Relaxed structures from a DFT study of Al(CH3CH(CH2)CH3)3 adsorbed on Al/Co-terminated CoAl(110)

They can include metastable forms and reference structures, such as a clean host or a free molecule. Learned potentials proposed many of the starting structures, and made any amorphous part.

A slab (57 Al, 12 C, 56 Co and 27 H atoms), relaxed in rev-vdW-DF2 with the first 56 atoms held:
152
Lattice="13.9062 0 0 -4.6354 11.472 0 0 0 25" pbc="T T F"
Al 0 0 6
Al 6.953 0 6
Co 4.635 0.819 6
Co 11.589 0.819 6
Al 2.318 1.639 6
Al 9.271 1.639 6
Co 0 2.458 6
Co 6.953 2.458 6
Al 4.635 3.278 6
Al 11.589 3.278 6
Co 2.318 4.097 6
Co 9.271 4.097 6
Al 0 4.917 6
Al 6.953 4.917 6
Co -2.318 5.736 6
Co 4.635 5.736 6
Al 2.318 6.555 6
Al 9.271 6.555 6
Co 0 7.375 6
Co 6.953 7.375 6
Al -2.318 8.194 6
Al 4.635 8.194 6
Co 2.318 9.014 6
Co 9.271 9.014 6
Al 0 9.833 6
Al 6.953 9.833 6
Co -2.318 10.653 6
Co 4.635 10.653 6
Al 3.477 0 8.007
Al 10.43 0 8.007
Co 1.159 0.819 8.007
Co 8.112 0.819 8.007
Al 5.794 1.639 8.007
Al 12.747 1.639 8.007
Co 3.477 2.458 8.007
Co 10.43 2.458 8.007
Al 1.159 3.278 8.007
Al 8.112 3.278 8.007
Co -1.159 4.097 8.007
Co 5.794 4.097 8.007
Al 3.477 4.917 8.007
Al 10.43 4.917 8.007
Co 1.159 5.736 8.007
Co 8.112 5.736 8.007
Al -1.159 6.555 8.007
Al 5.794 6.555 8.007
Co 3.477 7.375 8.007
Co 10.43 7.375 8.007
Al 1.159 8.194 8.007
Al 8.112 8.194 8.007
Co -1.159 9.014 8.007
Co 5.794 9.014 8.007
Al -3.477 9.833 8.007
Al 3.477 9.833 8.007
Co 1.159 10.653 8.007
Co 8.112 10.653 8.007
Al 6.96 0.002 10.022
Co 4.649 0.815 9.997
Co 11.589 0.826 9.99
Al 2.329 1.627 10.008
Al 9.279 1.643 10.011
Co -0.011 2.48 10.021
Co 6.963 2.458 9.991
Al 4.644 3.28 10.005
Al 11.599 3.286 10.048
Co 2.307 4.101 10.008
Co 9.275 4.096 9.987
Al -0.002 4.917 10.04
Al 6.95 4.916 10.013
Co -2.31 5.722 10.003
Co 4.623 5.743 9.993
Al 2.302 6.544 10.044
Al 9.259 6.559 10.004
Co 0.004 7.365 9.991
Co 6.946 7.375 9.996
Al -2.328 8.206 10.003
Al 4.636 8.196 10.011
Co 2.318 9.01 9.992
Co 9.264 9.014 9.993
Al 0.004 9.841 10.012
Al 6.95 9.832 10.018
Co -2.316 10.651 9.989
Co 4.641 10.656 9.991
Al 9.269 11.465 10.005
Co 1.152 0.786 11.925
Co 8.142 0.831 11.939
Co 3.51 2.469 11.924
Co 10.43 2.453 11.949
Co 5.794 4.097 11.936
Co 8.092 5.749 11.935
Co 10.403 7.382 11.923
Co -1.162 9.042 11.923
Co 5.79 9.006 11.948
Co 8.118 10.638 11.939
Al -1.218 6.643 12.025
Co 3.47 7.382 11.992
Co 1.163 10.658 11.97
Al 3.47 0.021 12.119
Al 5.815 1.645 12.116
Al 12.754 1.592 12.083
Al 1.23 3.186 12.058
Al 8.111 3.286 12.132
Al 3.482 4.93 12.098
Al 10.382 4.944 12.052
Co 1.068 5.719 12.075
Al 5.772 6.555 12.111
Al 1.153 8.194 12.065
Al 8.104 8.195 12.137
Al -3.477 9.822 12.144
Al 3.489 9.828 12.075
Al 5.808 11.464 12.133
Co -1.089 4.114 12.188
H 12.027 4.127 13.674
C 0.371 4.46 13.703
H 0.842 5.491 13.888
H 1.426 10.342 13.897
H 1.092 3.735 14.147
Al 3.054 7.471 14.305
C -0.953 4.322 14.431
H 5.279 4.713 14.408
H -1.335 6.486 14.594
H 0.507 8.152 14.727
H -0.625 2.187 14.81
H 6.313 7.111 14.825
C 1.468 10.058 15.01
C 1.481 8.531 15.098
H 3.648 10.289 15.071
C -1.387 5.568 15.203
H -0.694 10.265 15.18
C -1.004 3.081 15.329
H 7.386 0.307 15.429
H 4.839 0.303 15.503
C 5.238 4.58 15.507
H 11.483 5.471 15.56
C 0.219 10.68 15.635
C 2.743 10.686 15.565
H 11.873 2.877 15.658
H 4.373 3.931 15.722
H 6.154 4.037 15.794
C 6.321 6.83 15.892
C 3.8 6.637 15.974
H -0.727 5.702 16.075
H 7.284 6.334 16.093
H -0.381 3.249 16.222
C 5.135 5.923 16.227
H 1.507 8.253 16.172
H 2.962 5.984 16.302
H 6.287 7.765 16.474
H 2.832 10.47 16.643
H 3.736 7.512 16.655
H 0.189 10.464 16.716
H 5.193 5.704 17.313

A slab (57 Al, 12 C, 56 Co and 27 H atoms), relaxed in rev-vdW-DF2 with the first 56 atoms held:
152
Lattice="13.9062 0 0 -4.6354 11.472 0 0 0 25" pbc="T T F"
Al 0 0 6
Al 6.953 0 6
Co 4.635 0.819 6
Co 11.589 0.819 6
Al 2.318 1.639 6
Al 9.271 1.639 6
Co 0 2.458 6
Co 6.953 2.458 6
Al 4.635 3.278 6
Al 11.589 3.278 6
Co 2.318 4.097 6
Co 9.271 4.097 6
Al 0 4.917 6
Al 6.953 4.917 6
Co -2.318 5.736 6
Co 4.635 5.736 6
Al 2.318 6.555 6
Al 9.271 6.555 6
Co 0 7.375 6
Co 6.953 7.375 6
Al -2.318 8.194 6
Al 4.635 8.194 6
Co 2.318 9.014 6
Co 9.271 9.014 6
Al 0 9.833 6
Al 6.953 9.833 6
Co -2.318 10.653 6
Co 4.635 10.653 6
Al 3.477 0 8.007
Al 10.43 0 8.007
Co 1.159 0.819 8.007
Co 8.112 0.819 8.007
Al 5.794 1.639 8.007
Al 12.747 1.639 8.007
Co 3.477 2.458 8.007
Co 10.43 2.458 8.007
Al 1.159 3.278 8.007
Al 8.112 3.278 8.007
Co -1.159 4.097 8.007
Co 5.794 4.097 8.007
Al 3.477 4.917 8.007
Al 10.43 4.917 8.007
Co 1.159 5.736 8.007
Co 8.112 5.736 8.007
Al -1.159 6.555 8.007
Al 5.794 6.555 8.007
Co 3.477 7.375 8.007
Co 10.43 7.375 8.007
Al 1.159 8.194 8.007
Al 8.112 8.194 8.007
Co -1.159 9.014 8.007
Co 5.794 9.014 8.007
Al -3.477 9.833 8.007
Al 3.477 9.833 8.007
Co 1.159 10.653 8.007
Co 8.112 10.653 8.007
Al 6.957 0.004 10.007
Al 13.897 0.012 10.005
Co 4.635 0.817 9.988
Co 11.581 0.819 9.995
Al 2.322 1.646 10.013
Al 9.267 1.636 10.021
Co 0.003 2.457 9.991
Co 6.96 2.463 9.989
Al 4.641 3.28 10.023
Al 11.587 3.269 10.006
Co 2.331 4.093 9.998
Co 9.272 4.103 9.99
Al 0.012 4.904 10.01
Al 6.961 4.92 10.011
Co 4.645 5.735 9.99
Co 11.576 5.757 10.021
Al 2.326 6.558 10.003
Al 9.28 6.564 10.049
Co -0.01 7.379 10.011
Co 6.956 7.373 9.988
Al -2.321 8.195 10.038
Al 4.632 8.193 10.012
Co 2.306 9.023 9.99
Co 9.278 9 10.004
Al -0.017 9.821 10.037
Al 6.94 9.836 10.006
Co -2.314 10.642 9.99
Co 4.627 10.651 9.999
Co 1.16 0.85 11.928
Co 10.436 2.442 11.94
Co -1.167 4.062 11.926
Co 5.824 4.109 11.939
Co 1.197 5.748 11.926
Co 8.111 5.73 11.949
Co 3.479 7.37 11.93
Co 5.771 9.022 11.94
Co 8.085 10.66 11.924
Co 8.102 0.806 11.953
Co 3.479 2.459 11.974
Al -3.535 9.924 12.025
Co 1.153 10.669 11.966
Al 5.805 1.639 12.066
Al 12.749 1.627 12.144
Al 1.153 3.3 12.125
Al 8.126 3.266 12.132
Al 3.498 4.922 12.122
Al 10.435 4.87 12.084
Al -1.087 6.461 12.052
Al 5.79 6.563 12.137
Al 1.174 8.211 12.103
Al 8.063 8.22 12.053
Co -1.248 8.996 12.065
Al 3.455 9.823 12.127
Al -1.161 11.467 12.065
Al 5.78 11.468 12.144
Co 10.5 7.394 12.19
H 9.712 7.425 13.668
C -1.94 7.74 13.69
H 3.796 2.054 13.947
H -1.455 8.765 13.871
H -1.225 7.008 14.132
Al 1.018 10.869 14.296
C 10.645 7.616 14.425
H -3.581 9.79 14.591
H 1.261 7.853 14.653
H 10.955 5.481 14.814
H 3.135 9.611 15.046
C 3.91 1.902 15.079
H 5.993 2.576 15.061
C 10.222 8.87 15.19
H -1.3 11.293 15.236
C 4.257 0.434 15.335
H 1.749 1.688 15.269
H 4.81 3.884 15.279
C 10.582 6.38 15.328
C 5.029 2.834 15.532
H 2.329 3.363 15.463
H 3.476 7.229 15.507
H 9.172 8.805 15.513
C 2.116 9.674 15.474
C 2.563 2.307 15.678
H 9.55 6.185 15.655
C 1.559 8.25 15.653
H -0.473 8.919 16.148
H -3.049 8.978 16.084
H 11.204 6.548 16.221
C 2.613 7.277 16.189
H 2.205 6.258 16.294
H 4.561 0.33 16.396
C 0.309 8.245 16.537
H 2.234 10.144 16.471
H 5.16 2.763 16.625
H -0.121 7.234 16.618
H 2.579 2.175 16.773
H 2.975 7.606 17.177
H 0.557 8.588 17.555

A slab (57 Al, 12 C, 56 Co and 27 H atoms), relaxed in rev-vdW-DF2 with the first 56 atoms held:
152
Lattice="13.9062 0 0 -4.6354 11.472 0 0 0 25" pbc="T T F"
Al 0 0 6
Al 6.953 0 6
Co 4.635 0.819 6
Co 11.589 0.819 6
Al 2.318 1.639 6
Al 9.271 1.639 6
Co 0 2.458 6
Co 6.953 2.458 6
Al 4.635 3.278 6
Al 11.589 3.278 6
Co 2.318 4.097 6
Co 9.271 4.097 6
Al 0 4.917 6
Al 6.953 4.917 6
Co -2.318 5.736 6
Co 4.635 5.736 6
Al 2.318 6.555 6
Al 9.271 6.555 6
Co 0 7.375 6
Co 6.953 7.375 6
Al -2.318 8.194 6
Al 4.635 8.194 6
Co 2.318 9.014 6
Co 9.271 9.014 6
Al 0 9.833 6
Al 6.953 9.833 6
Co -2.318 10.653 6
Co 4.635 10.653 6
Al 3.477 0 8.007
Al 10.43 0 8.007
Co 1.159 0.819 8.007
Co 8.112 0.819 8.007
Al 5.794 1.639 8.007
Al 12.747 1.639 8.007
Co 3.477 2.458 8.007
Co 10.43 2.458 8.007
Al 1.159 3.278 8.007
Al 8.112 3.278 8.007
Co -1.159 4.097 8.007
Co 5.794 4.097 8.007
Al 3.477 4.917 8.007
Al 10.43 4.917 8.007
Co 1.159 5.736 8.007
Co 8.112 5.736 8.007
Al -1.159 6.555 8.007
Al 5.794 6.555 8.007
Co 3.477 7.375 8.007
Co 10.43 7.375 8.007
Al 1.159 8.194 8.007
Al 8.112 8.194 8.007
Co -1.159 9.014 8.007
Co 5.794 9.014 8.007
Al -3.477 9.833 8.007
Al 3.477 9.833 8.007
Co 1.159 10.653 8.007
Co 8.112 10.653 8.007
Al 0.006 0.006 10.017
Co 4.634 0.82 9.989
Co 11.599 0.814 10.002
Al 2.32 1.644 10.008
Al 9.275 1.629 10.009
Co 0.003 2.464 9.993
Co 6.947 2.461 9.99
Al 4.633 3.277 10.022
Al 11.594 3.278 10.011
Co 2.316 4.099 9.99
Co 9.263 4.109 10.003
Al 0 4.92 10.012
Al 6.959 4.92 10.046
Co 4.64 5.729 9.994
Co 11.583 5.742 9.992
Al 2.315 6.556 10.011
Co 0 7.378 9.988
Co 6.964 7.359 10.014
Al -2.319 8.195 10.009
Al 4.626 8.194 10.007
Co 2.313 9.012 9.993
Co 9.267 9.016 9.999
Al 0 9.834 10.012
Al 6.951 9.838 10.018
Co -2.313 10.657 9.983
Co 4.631 10.651 9.992
Al 2.314 11.467 10.011
Al 9.264 6.552 10.052
Co 1.176 0.838 11.931
Co 8.103 0.8 11.937
Co 3.463 2.453 11.939
Co 10.439 2.462 11.93
Co -1.155 4.108 11.943
Co 1.154 5.746 11.935
Co 3.458 7.379 11.938
Co -1.158 9.014 11.931
Co 5.768 9.02 11.92
Co 1.156 10.647 11.937
Al 8.138 3.208 12.036
Co 5.784 4.092 11.967
Co 10.416 7.388 11.977
Co 8.115 10.678 11.971
Al 3.481 -0.001 12.13
Al 10.416 0.009 12.114
Al 5.784 1.619 12.111
Al 12.755 1.662 12.123
Al 1.159 3.289 12.138
Al 3.453 4.922 12.11
Al 10.447 4.914 12.075
Co 8.082 5.736 12.134
Al -1.157 6.569 12.101
Al 5.747 6.589 12.079
Al 1.153 8.197 12.137
Al 8.095 8.229 12.084
Al -3.453 9.842 12.072
Al 3.465 9.827 12.143
H 7.546 4.844 13.514
H 8.331 10.351 13.786
H 5.543 4.159 14.158
Al 9.253 6.988 14.287
H -1.772 5.346 14.402
C 8.053 5.351 14.45
H 7.014 8.368 14.711
H 8.704 4.514 14.766
H -3.37 9.869 14.895
C 8.353 10.04 14.905
C 8.074 8.544 14.977
H -2.365 7.815 15.079
C 5.896 4.232 15.218
H 6.26 6.346 15.172
H 6.27 10.637 15.155
H 0.66 0.026 15.294
H 12.075 0.488 15.43
C 6.834 5.426 15.397
C -1.978 5.715 15.436
H -0.161 6.93 15.43
C 10.974 6.912 15.364
C -4.17 10.421 15.416
H 6.407 3.284 15.454
C 7.262 10.88 15.567
H 10.437 4.133 15.733
H 4.989 4.311 15.838
H 0.082 5.268 16.026
C -0.619 6.119 16.019
H 8.147 8.264 16.052
C 11.346 4.529 16.207
H 12.073 3.704 16.266
H 10.585 7.117 16.386
H -4.089 10.173 16.488
H 7.237 10.671 16.65
C 7.309 5.492 16.854
H 7.979 6.345 17.032
H 7.861 4.575 17.116
H -0.733 6.481 17.055
H 11.087 4.827 17.238
H 6.454 5.581 17.541

A slab (57 Al, 12 C, 56 Co and 27 H atoms), relaxed in rev-vdW-DF2 with the first 56 atoms held:
152
Lattice="13.9062 0 0 -4.6354 11.472 0 0 0 25" pbc="T T F"
Al 0 0 6
Al 6.953 0 6
Co 4.635 0.819 6
Co 11.589 0.819 6
Al 2.318 1.639 6
Al 9.271 1.639 6
Co 0 2.458 6
Co 6.953 2.458 6
Al 4.635 3.278 6
Al 11.589 3.278 6
Co 2.318 4.097 6
Co 9.271 4.097 6
Al 0 4.917 6
Al 6.953 4.917 6
Co -2.318 5.736 6
Co 4.635 5.736 6
Al 2.318 6.555 6
Al 9.271 6.555 6
Co 0 7.375 6
Co 6.953 7.375 6
Al -2.318 8.194 6
Al 4.635 8.194 6
Co 2.318 9.014 6
Co 9.271 9.014 6
Al 0 9.833 6
Al 6.953 9.833 6
Co -2.318 10.653 6
Co 4.635 10.653 6
Al 3.477 0 8.007
Al 10.43 0 8.007
Co 1.159 0.819 8.007
Co 8.112 0.819 8.007
Al 5.794 1.639 8.007
Al 12.747 1.639 8.007
Co 3.477 2.458 8.007
Co 10.43 2.458 8.007
Al 1.159 3.278 8.007
Al 8.112 3.278 8.007
Co -1.159 4.097 8.007
Co 5.794 4.097 8.007
Al 3.477 4.917 8.007
Al 10.43 4.917 8.007
Co 1.159 5.736 8.007
Co 8.112 5.736 8.007
Al -1.159 6.555 8.007
Al 5.794 6.555 8.007
Co 3.477 7.375 8.007
Co 10.43 7.375 8.007
Al 1.159 8.194 8.007
Al 8.112 8.194 8.007
Co -1.159 9.014 8.007
Co 5.794 9.014 8.007
Al -3.477 9.833 8.007
Al 3.477 9.833 8.007
Co 1.159 10.653 8.007
Co 8.112 10.653 8.007
Al 0.006 0.004 10.018
Co 4.634 0.82 9.989
Co 11.6 0.813 10.003
Al 2.32 1.643 10.008
Al 9.276 1.628 10.009
Co 0.003 2.463 9.993
Co 6.947 2.46 9.99
Al 4.633 3.277 10.021
Al 11.594 3.278 10.012
Co 2.316 4.098 9.99
Co 9.263 4.108 10.002
Al 0 4.919 10.012
Al 6.959 4.919 10.045
Co 4.64 5.729 9.994
Co 11.584 5.741 9.992
Al 2.315 6.556 10.011
Co 0 7.377 9.988
Co 6.964 7.359 10.013
Al -2.319 8.195 10.008
Al 4.627 8.194 10.008
Co 2.314 9.012 9.993
Co 9.267 9.014 9.999
Al 0.001 9.834 10.012
Al 6.952 9.837 10.019
Co -2.313 10.656 9.983
Co 4.632 10.651 9.992
Al 2.315 11.467 10.011
Al 9.264 6.551 10.051
Co 1.177 0.836 11.931
Co 8.104 0.798 11.937
Co 3.463 2.452 11.938
Co 10.44 2.46 11.93
Co -1.155 4.107 11.943
Co 1.154 5.745 11.935
Co 3.458 7.379 11.937
Co -1.158 9.013 11.931
Co 5.77 9.019 11.922
Co 1.157 10.647 11.937
Al 8.139 3.205 12.035
Co 5.784 4.092 11.967
Co 10.417 7.385 11.976
Co 8.118 10.675 11.973
Al 10.418 0.007 12.118
Al 5.785 1.618 12.111
Al 12.756 1.66 12.124
Al 1.159 3.288 12.138
Al 3.453 4.921 12.108
Al 10.445 4.912 12.072
Co 8.08 5.732 12.134
Al -1.156 6.569 12.1
Al 5.747 6.59 12.078
Al 1.153 8.197 12.138
Al 8.096 8.224 12.085
Al -3.451 9.839 12.071
Al 3.466 9.826 12.143
Al -1.154 11.471 12.13
H 7.522 4.835 13.503
H 8.367 10.324 13.796
H 5.519 4.162 14.145
Al 9.262 6.954 14.283
H -1.73 5.312 14.358
C 8.034 5.335 14.441
H 7.049 8.354 14.745
H 8.675 4.492 14.757
H -3.319 9.815 14.873
C 8.406 10.015 14.914
C 8.114 8.522 14.995
H -2.357 7.729 15.132
C 5.87 4.233 15.206
H 6.25 6.344 15.167
H 6.334 10.637 15.195
H -3.896 11.453 15.275
H 6.373 3.281 15.444
C 6.816 5.42 15.388
C -1.978 5.616 15.406
C 10.976 6.816 15.369
C -4.104 10.379 15.403
H 12.159 0.473 15.451
H 10.457 3.992 15.519
H -0.166 6.831 15.543
C 7.335 10.868 15.593
H 4.961 4.319 15.824
H 0.061 5.135 16.04
H 12.061 3.567 16.14
C 11.322 4.382 16.076
C -0.642 5.984 16.062
H 8.202 8.244 16.069
H 10.573 6.976 16.394
H -4.011 10.133 16.475
H 7.324 10.661 16.676
C 7.293 5.475 16.845
H 7.966 6.325 17.028
H 7.842 4.554 17.101
H 10.988 4.619 17.1
H -0.794 6.278 17.114
H 6.44 5.563 17.534

A slab (56 Al and 56 Co atoms), relaxed in rev-vdW-DF2 with the first 56 atoms held:
112
Lattice="13.9062 0 0 -4.6354 11.472 0 0 0 20" pbc="T T F"
Al 0 0 6
Al 6.953 0 6
Co 4.635 0.819 6
Co 11.589 0.819 6
Al 2.318 1.639 6
Al 9.271 1.639 6
Co 0 2.458 6
Co 6.953 2.458 6
Al 4.635 3.278 6
Al 11.589 3.278 6
Co 2.318 4.097 6
Co 9.271 4.097 6
Al 0 4.917 6
Al 6.953 4.917 6
Co -2.318 5.736 6
Co 4.635 5.736 6
Al 2.318 6.555 6
Al 9.271 6.555 6
Co 0 7.375 6
Co 6.953 7.375 6
Al -2.318 8.194 6
Al 4.635 8.194 6
Co 2.318 9.014 6
Co 9.271 9.014 6
Al 0 9.833 6
Al 6.953 9.833 6
Co -2.318 10.653 6
Co 4.635 10.653 6
Al 3.477 0 8.007
Al 10.43 0 8.007
Co 1.159 0.819 8.007
Co 8.112 0.819 8.007
Al 5.794 1.639 8.007
Al 12.747 1.639 8.007
Co 3.477 2.458 8.007
Co 10.43 2.458 8.007
Al 1.159 3.278 8.007
Al 8.112 3.278 8.007
Co -1.159 4.097 8.007
Co 5.794 4.097 8.007
Al 3.477 4.917 8.007
Al 10.43 4.917 8.007
Co 1.159 5.736 8.007
Co 8.112 5.736 8.007
Al -1.159 6.555 8.007
Al 5.794 6.555 8.007
Co 3.477 7.375 8.007
Co 10.43 7.375 8.007
Al 1.159 8.194 8.007
Al 8.112 8.194 8.007
Co -1.159 9.014 8.007
Co 5.794 9.014 8.007
Al -3.477 9.833 8.007
Al 3.477 9.833 8.007
Co 1.159 10.653 8.007
Co 8.112 10.653 8.007
Al 0 0 10.015
Al 6.953 0 10.015
Co 4.635 0.819 9.994
Co 11.589 0.819 9.994
Al 2.318 1.639 10.015
Al 9.271 1.639 10.015
Co 0 2.458 9.994
Co 6.953 2.458 9.994
Al 4.635 3.278 10.015
Al 11.589 3.278 10.015
Co 2.318 4.097 9.994
Co 9.271 4.097 9.994
Al 0 4.917 10.015
Al 6.953 4.917 10.015
Co -2.318 5.736 9.994
Co 4.636 5.736 9.994
Al 2.318 6.556 10.015
Al 9.271 6.556 10.015
Co 0 7.375 9.994
Co 6.953 7.375 9.994
Al -2.318 8.194 10.015
Al 4.635 8.194 10.015
Co 2.318 9.014 9.994
Co 9.271 9.014 9.994
Al 0 9.833 10.015
Al 6.953 9.833 10.015
Co -2.318 10.653 9.994
Co 4.636 10.653 9.994
Co 1.159 0.819 11.937
Co 8.112 0.82 11.937
Co 3.476 2.458 11.937
Co 10.43 2.458 11.937
Co -1.159 4.097 11.937
Co 5.794 4.097 11.937
Co 1.159 5.736 11.937
Co 8.112 5.736 11.937
Co 3.476 7.375 11.937
Co 10.43 7.375 11.937
Co -1.159 9.014 11.937
Co 5.794 9.014 11.937
Co 1.159 10.653 11.937
Co 8.112 10.653 11.937
Al 3.477 0 12.13
Al 10.43 0 12.13
Al 5.794 1.639 12.131
Al 12.747 1.639 12.13
Al 1.159 3.278 12.13
Al 8.112 3.278 12.13
Al 3.477 4.917 12.13
Al 10.43 4.917 12.13
Al -1.159 6.556 12.13
Al 5.794 6.556 12.131
Al 1.159 8.195 12.13
Al 8.112 8.194 12.13
Al -3.477 9.833 12.13
Al 3.477 9.833 12.13
